Relaxed point defects in Ba2TiO4 (P21/c)

Each is one defect in a periodic cell, named by the atoms that it adds and removes. Nearby atoms may have rearranged, and its site needn't be the most stable one. Unless it was free, the lattice is the bulk crystal's, which may come from another functional.

One interstitial C atom (Ba16CO32Ti8, charge +2), loosely relaxed in r2SCAN:
57
Lattice="6.1478 -7.6821 0.0352 6.1478 7.6821 0.0352 0.6161 0 10.5391" pbc="T T T"
O 10.203 1.33 0.717
O 7.454 -3.899 0.817
O 4.257 1.395 0.831
O 7.486 3.772 0.796
Ti 7.762 -2.127 0.897
Ti 7.791 5.538 0.925
Ba 1.608 1.224 0.991
Ba 7.519 1.207 0.989
O 6.246 -1.336 1.535
O 6.306 6.35 1.623
O 3.118 -1.761 1.883
O 9.234 -1.772 1.931
Ba 4.857 -3.805 2.043
Ba 4.886 3.843 2.142
Ba 10.725 0.079 3.144
Ba 4.619 0.026 3.242
O 6.423 2.034 3.442
O 6.402 -5.613 3.49
O 9.346 2.585 3.783
O 3.224 2.592 3.859
Ba 8.033 -2.582 4.394
O 5.315 -2.352 4.476
Ti 1.74 1.724 4.482
Ti 7.89 1.736 4.484
Ba 7.922 5.128 4.462
O 2.111 -0.033 4.609
O 5.209 5.525 4.571
O 8.345 -0.02 4.65
Ba 4.93 -4.727 5.732
O 4.978 0.123 6.134
O 7.556 2.477 6.115
Ba 4.854 2.675 6.109
O 7.542 -5.291 6.171
Ti 4.964 -1.663 6.15
Ti 11.058 -1.638 6.296
O 3.368 -2.402 6.641
O 10.711 0.331 6.592
O 9.572 -2.5 6.755
O 6.301 -2.226 7.24
O 6.335 5.594 7.22
Ba 7.816 -0.092 7.364
Ba 2.127 0.009 7.463
C 10.692 0.644 7.86
O 10.143 1.816 8.073
Ba 8.055 -3.875 8.533
Ba 8.039 3.853 8.472
O 3.796 1.763 8.575
O 6.773 1.396 9.196
O 6.89 -6.26 9.394
Ti 5.234 -5.646 9.667
Ti 5.169 2.123 9.71
O 5.315 -3.887 9.812
O 2.521 -1.449 9.758
O 8.623 -1.417 9.771
Ba 5.223 -1.243 9.858
O 5.412 3.884 9.863
Ba 11.418 -1.287 9.986

One interstitial C atom (Ba16CO32Ti8, charge +4), loosely relaxed in r2SCAN:
57
Lattice="6.1478 -7.6821 0.0352 6.1478 7.6821 0.0352 0.6161 0 10.5391" pbc="T T T"
Ba 1.496 0.87 0.411
O 10.256 1.381 0.745
Ba 7.581 1.17 0.908
O 4.107 1.532 0.93
O 7.585 3.71 0.875
Ti 7.734 5.493 0.924
Ti 7.647 -2.243 1.023
O 6.151 -1.376 1.439
O 6.149 6.293 1.363
O 7.412 -4.177 1.588
Ba 4.527 -3.786 2.038
O 9.017 -1.81 2.054
O 2.892 -1.715 2.052
Ba 4.943 3.896 2.112
C 7.563 -4.891 2.644
O 6.579 -5.694 2.963
Ba 10.62 0.014 2.973
Ba 4.647 -0.004 3.181
O 2.455 2.758 3.329
O 6.378 2.043 3.511
O 9.384 2.581 3.887
O 5.381 -2.459 4.439
Ti 7.89 1.731 4.502
Ba 8.077 5.054 4.577
O 5.134 5.17 4.56
Ti 7.365 -6.414 4.741
O 2.411 0.008 4.652
O 8.426 0.021 4.708
Ba 8.16 -2.505 4.765
O 11.956 0.35 5.375
O 7.709 -5.234 6.015
Ti 11.394 -1.436 6.037
Ti 5.135 -1.709 6.087
O 5.024 0.093 6.096
O 7.634 2.487 6.15
Ba 4.683 -4.945 6.179
Ba 5.01 2.649 6.201
O 3.613 -2.475 6.77
O 9.908 -1.811 6.978
O 6.587 5.653 7.014
O 6.578 -2.18 7.1
Ba 2.35 -0.117 7.42
Ba 8.061 0.071 7.477
Ba 8.031 -3.926 8.392
O 9.879 1.844 8.533
Ba 8.013 3.833 8.544
O 3.667 1.757 8.737
O 6.606 -6.508 8.976
O 6.634 1.258 9.287
Ti 5.159 -5.602 9.624
Ba 5.334 -1.325 9.623
Ba 11.234 -1.3 9.569
O 2.661 -1.507 9.773
Ti 5.114 2.125 9.796
O 5.46 3.893 9.805
O 5.735 -3.885 9.869
O 8.581 -1.744 9.876

One interstitial C atom (Ba16CO32Ti8), loosely relaxed in r2SCAN:
57
Lattice="6.1478 -7.6821 0.0352 6.1478 7.6821 0.0352 0.6161 0 10.5391" pbc="T T T"
C 7.865 -3.99 0.45
O 4.152 1.319 0.738
O 7.484 3.756 0.7
Ba 1.501 1.023 0.84
Ba 7.676 1.252 0.818
O 10.379 1.447 0.836
Ti 7.85 -1.974 0.867
Ti 7.821 5.5 0.91
O 6.255 -1.328 1.477
O 6.283 6.302 1.482
O 7.745 -3.93 1.738
O 9.342 -1.646 1.848
O 3.046 -1.875 2.036
Ba 4.893 3.846 2.095
Ba 4.884 -3.833 2.187
Ba 4.643 -0.001 3.184
Ba 10.812 0.021 3.251
O 6.47 2.04 3.319
O 6.404 -5.676 3.461
O 3.282 2.482 3.83
O 9.405 2.521 3.842
Ba 8.087 -2.632 4.408
Ti 1.741 1.68 4.419
Ti 7.884 1.696 4.418
O 5.419 -2.468 4.529
O 2.034 -0.09 4.548
Ba 8.039 5.039 4.534
O 5.345 5.258 4.484
O 8.194 -0.071 4.551
O 4.764 0.072 5.934
O 7.582 -5.283 6.104
Ba 4.881 -5.038 6.053
Ti 5.061 -1.684 6.148
O 10.873 0.08 6.054
O 7.57 2.446 6.061
Ba 4.878 2.637 6.056
Ti 11.177 -1.688 6.17
O 3.523 -2.492 6.731
O 9.632 -2.482 6.715
O 6.442 5.635 7.229
O 6.446 -1.96 7.299
Ba 2.157 -0.033 7.357
Ba 8.31 0.054 7.383
Ba 8.077 -3.853 8.31
O 3.785 1.794 8.444
Ba 7.996 3.853 8.468
O 9.963 1.999 8.623
O 6.681 -6.456 9.137
O 6.677 1.428 9.103
Ti 5.242 -5.499 9.717
Ti 5.088 2.146 9.663
O 2.66 -1.399 9.799
Ba 5.368 -1.208 9.756
Ba 11.43 -1.178 9.812
O 8.733 -1.106 9.805
O 5.311 3.923 9.881
O 5.781 -3.779 9.986

One interstitial C atom (Ba16CO32Ti8, charge -2), loosely relaxed in r2SCAN:
57
Lattice="6.1478 -7.6821 0.0352 6.1478 7.6821 0.0352 0.6161 0 10.5391" pbc="T T T"
Ba 1.575 1.207 0.823
O 7.372 -3.907 0.931
Ba 7.536 1.184 0.875
O 10.28 1.421 0.879
O 7.53 3.761 0.924
Ti 7.771 5.536 0.95
Ti 7.779 -2.154 0.97
O 4.337 1.323 0.957
O 6.258 6.408 1.52
O 6.262 -1.336 1.579
O 3.044 -1.758 2.005
Ba 4.844 3.857 1.984
O 9.164 -1.777 2.099
Ba 4.864 -3.809 2.16
Ba 10.764 0.048 3.247
Ba 4.643 0.023 3.25
O 6.432 2.098 3.445
O 6.371 -5.581 3.546
O 3.191 2.553 3.762
O 9.403 2.58 3.934
Ba 8.022 -2.613 4.514
O 2.061 -0.044 4.55
Ti 1.727 1.726 4.455
Ti 7.882 1.732 4.482
Ba 8.029 5.073 4.521
O 5.356 5.294 4.544
O 5.342 -2.403 4.563
O 8.159 -0.042 4.593
O 10.889 0.169 5.999
Ba 4.882 2.709 5.993
O 4.768 0.098 6.101
O 7.553 2.447 6.127
O 7.701 -5.226 6.163
Ba 4.925 -4.983 6.189
Ti 5.019 -1.686 6.22
Ti 11.157 -1.601 6.201
O 3.463 -2.488 6.749
O 9.557 -2.322 6.711
O 6.415 -2.096 7.31
O 6.42 5.825 7.275
Ba 2.12 -0.011 7.413
Ba 8.227 0.013 7.443
O 5.069 3.507 8.396
Ba 7.8 3.814 8.535
Ba 8.364 -3.874 8.605
O 9.844 1.871 8.634
O 6.62 -6.278 9.14
O 3.46 1.365 9.066
O 6.725 1.179 9.229
Ti 5.089 -5.493 9.742
Ti 5.087 1.961 9.731
O 2.54 -1.513 9.781
Ba 5.258 -1.222 9.802
Ba 11.377 -1.086 9.824
C 5.134 3.913 9.826
O 8.663 -1.371 9.865
O 5.371 -3.74 9.966

One interstitial C atom (Ba16CO32Ti8, charge -1, atomic moments summing to 0.5 μB), loosely relaxed in r2SCAN:
57
Lattice="6.1478 -7.6821 0.0352 6.1478 7.6821 0.0352 0.6161 0 10.5391" pbc="T T T"
O 7.476 3.756 0.705
C 7.705 -3.938 0.793
Ba 1.538 1.027 0.804
Ba 7.678 1.249 0.815
O 4.216 1.402 0.77
O 10.378 1.509 0.838
Ti 7.836 -1.93 0.894
Ti 7.827 5.502 0.896
O 6.234 -1.145 1.387
O 6.308 6.314 1.485
O 9.46 -1.433 1.588
O 3.076 -1.864 1.997
Ba 4.993 -3.828 2.122
O 7.777 -3.543 2.126
Ba 4.743 3.881 2.055
Ba 4.679 0.012 3.184
Ba 10.803 0.024 3.22
O 6.491 2.1 3.32
O 6.473 -5.77 3.38
O 3.341 2.399 3.882
O 9.443 2.507 3.858
Ti 1.762 1.64 4.419
Ti 7.897 1.698 4.405
O 5.359 -2.44 4.488
O 8.163 -0.084 4.513
Ba 8.023 5.012 4.483
O 5.277 5.248 4.461
Ba 8.039 -2.686 4.598
O 2.052 -0.128 4.601
O 4.774 0.057 6.019
O 7.582 -5.27 6.087
Ba 4.897 -5.06 6.089
Ti 5.049 -1.716 6.137
O 10.859 0.057 6.07
O 7.587 2.421 6.061
Ba 4.896 2.625 6.096
Ti 11.197 -1.711 6.166
O 3.53 -2.547 6.719
O 9.712 -2.546 6.806
O 6.525 5.608 7.127
O 6.504 -2.08 7.168
Ba 2.161 -0.031 7.371
Ba 8.292 0.004 7.371
O 3.749 1.781 8.543
Ba 8.033 3.829 8.468
Ba 8.091 -3.837 8.554
O 9.901 1.832 8.623
O 6.681 -6.4 9.118
O 6.675 1.367 9.07
Ti 5.182 -5.511 9.683
O 8.633 -1.325 9.673
Ba 5.374 -1.179 9.722
Ti 5.135 2.155 9.664
O 5.496 -3.742 9.793
O 2.646 -1.425 9.759
Ba 11.371 -1.177 9.795
O 5.443 3.925 9.758

One interstitial C atom (Ba16CO32Ti8, charge +1, atomic moments summing to 0.7 μB), loosely relaxed in r2SCAN:
57
Lattice="6.1478 -7.6821 0.0352 6.1478 7.6821 0.0352 0.6161 0 10.5391" pbc="T T T"
O 10.237 1.309 0.67
O 4.219 1.38 0.821
O 7.492 3.757 0.785
O 7.462 -3.916 0.857
Ti 7.75 -2.144 0.933
Ba 7.564 1.188 0.93
Ti 7.791 5.524 0.928
Ba 1.582 1.203 1.011
O 6.222 -1.351 1.536
O 6.296 6.322 1.618
O 3.096 -1.804 1.926
Ba 4.841 -3.855 1.991
O 9.221 -1.773 1.963
Ba 4.876 3.834 2.134
Ba 4.604 0.019 3.219
Ba 10.729 0.076 3.157
O 6.434 2.01 3.372
O 6.381 -5.598 3.494
O 3.214 2.599 3.846
O 9.347 2.586 3.789
Ba 8.03 -2.577 4.454
O 5.319 -2.371 4.482
Ti 1.721 1.75 4.478
Ti 7.873 1.742 4.461
Ba 7.929 5.133 4.489
O 2.064 -0.014 4.595
O 8.342 -0.006 4.648
O 5.229 5.554 4.588
Ba 4.898 -4.761 5.824
O 4.91 0.149 6.025
Ti 4.981 -1.633 6.135
O 7.514 2.521 6.068
Ba 4.836 2.701 6.117
O 7.554 -5.239 6.164
Ti 11.075 -1.587 6.322
O 3.397 -2.385 6.662
O 10.845 0.331 6.658
O 9.581 -2.466 6.772
O 6.346 -2.132 7.227
O 6.342 5.593 7.253
Ba 7.975 -0.049 7.395
Ba 2.077 0.026 7.466
C 10.692 0.695 7.988
O 9.936 1.853 8.114
Ba 8.045 -3.867 8.549
O 3.807 1.773 8.528
Ba 8.06 3.838 8.474
O 6.747 1.355 9.197
O 6.994 -6.249 9.438
Ti 5.263 -5.719 9.562
O 5.35 -3.913 9.689
Ti 5.153 2.1 9.702
O 2.549 -1.451 9.77
O 8.604 -1.452 9.806
Ba 5.249 -1.294 9.796
O 5.407 3.86 9.878
Ba 11.393 -1.3 9.967

One interstitial C atom (Ba16CO32Ti8, charge +3, atomic moments summing to 0.6 μB), loosely relaxed in r2SCAN:
57
Lattice="6.1478 -7.6821 0.0352 6.1478 7.6821 0.0352 0.6161 0 10.5391" pbc="T T T"
Ba 1.572 0.908 0.573
O 10.177 1.372 0.736
Ba 7.526 1.148 0.912
O 4.24 1.444 0.881
O 7.558 3.699 0.851
Ti 7.72 5.483 0.918
Ti 7.655 -2.289 1.041
O 6.14 6.282 1.373
O 7.467 -4.21 1.453
O 6.151 -1.422 1.481
Ba 4.576 -3.797 2.049
O 9.046 -1.813 2.034
O 2.894 -1.72 2.036
Ba 4.889 3.873 2.116
C 7.464 -4.691 2.746
O 6.517 -5.664 2.97
Ba 10.637 0.033 2.972
Ba 4.638 -0.008 3.201
O 2.475 2.649 3.289
O 6.365 2.039 3.509
O 9.368 2.583 3.883
O 5.29 -2.418 4.469
Ti 7.879 1.726 4.493
Ba 8.098 5.065 4.582
O 5.168 5.162 4.559
Ti 7.426 -6.371 4.668
Ba 8.115 -2.569 4.709
O 2.438 0 4.685
O 8.391 0.006 4.674
O 11.992 0.352 5.34
O 7.693 -5.221 6.007
Ti 11.418 -1.418 6.021
Ba 4.738 -4.945 6.13
Ti 5.116 -1.695 6.13
O 7.621 2.481 6.14
O 5.042 0.107 6.163
Ba 4.998 2.67 6.193
O 3.6 -2.467 6.811
O 9.937 -1.792 6.973
O 6.601 5.665 7.018
O 6.578 -2.213 7.093
Ba 2.317 -0.082 7.447
Ba 8.063 0.044 7.442
Ba 8.001 -3.949 8.439
O 9.928 1.796 8.464
Ba 8.048 3.823 8.538
O 3.689 1.779 8.724
O 6.649 -6.483 9.075
O 6.675 1.311 9.211
Ti 5.141 -5.614 9.631
Ba 11.221 -1.29 9.584
Ba 5.331 -1.304 9.671
O 5.633 -3.872 9.846
O 2.656 -1.506 9.779
Ti 5.148 2.132 9.764
O 5.455 3.905 9.818
O 8.548 -1.751 9.882
